ZrTi2CuO (I4/mcm)

ZrTi2CuO was built from ZrTi2PdO (I4/mcm; itself a constructed crystal) by replacing Pd by Cu.

The geometry is from r2SCAN (500 eV cutoff) under symmetry constraints. Values from PBEsol follow a separate relaxation.

Computing times, on virtual CPUs of a shared AMD EPYC server
Method | k-points | One run
r2SCAN | 8×8×8 | 62 s on 1 CPU
PBEsol | 8×8×8 | 43 s on 1 CPU
HSE06 | 8×8×8 | 42 s on 12 CPUs
HISS | 8×8×8 | 45 s on 12 CPUs
PBEsol+DMFT (w2dynamics) | 8×8×8 | not given
One run is the wall time to compute the 10-atom cell from scratch, at fixed geometry with those k-points, plus any analysis of its bands, orbitals and charges, which differs between methods. DMFT's k-points and times are for primitive cells, which can have fewer atoms, and one run covers its bands and all the iterations of its loop.

The resistivity is only the part that phonons cause in a perfect, ordered crystal, by the Boltzmann equation with harmonic phonons and no thermal expansion. In tests, half of 74 compounds measured 1.1 to 2 times r2SCAN's value, or 1.2 to 2.1 times PBEsol's, in part from their defects. A quarter measured more, carbides often several times as much, and a few about a third less than was computed. Oxides are less sure: in IrO₂, both functionals give only about a quarter of a clean crystal's value. With a mean free path under about 3 nm a real metal's resistivity begins to saturate. That is left out, and may be why PBEsol puts titanium's and vanadium's about 25% high. Vanadium's is 60% high in r2SCAN, which makes its coupling too strong. The mean over directions is the inverse of the mean conductivity, and is near a polycrystal's value.

Method | Formation energy (eV/atom) | Volume per atom (Å³) | Resistivity from phonons at 300 K (mean over directions), in μΩ cm | Bulk modulus (GPa)
r2SCAN | −1.234 | 14.20 | 90.5 | n/a
PBEsol | −1.214 | 13.87 | 68.7 | 168

It has no band gap in r2SCAN, and the states at the Fermi level are mainly Ti d and Zr d. It has none in HSE06 or HISS either. Dynamical mean-field theory (PBEsol+DMFT in w2dynamics; U = 4.6 eV and J = 0.57 eV on Ti d; a static U of 8 eV on O p) describes the paramagnet at 600 K. Such results depend on U and J, and some true Mott insulators stay metals. The paramagnet is a Fermi liquid. It has a mass enhancement of 1.3 and no large unscreened d moment.

At 0 K, r2SCAN finds no imaginary vibration in a supercell of 80 atoms.

data_ZrTi2CuO
_symmetry_space_group_name_H-M 'I4/mcm'
_symmetry_Int_Tables_number 140
_cell_length_a 5.567
_cell_length_b 5.567
_cell_length_c 9.162
_cell_angle_alpha 90
_cell_angle_beta 90
_cell_angle_gamma 90
loop_
_atom_site_label
_atom_site_fract_x
_atom_site_fract_y
_atom_site_fract_z
O1 0 0 0
Ti1 0.318 0.182 0
Zr1 0 0 0.25
Cu1 0 0.5 0.25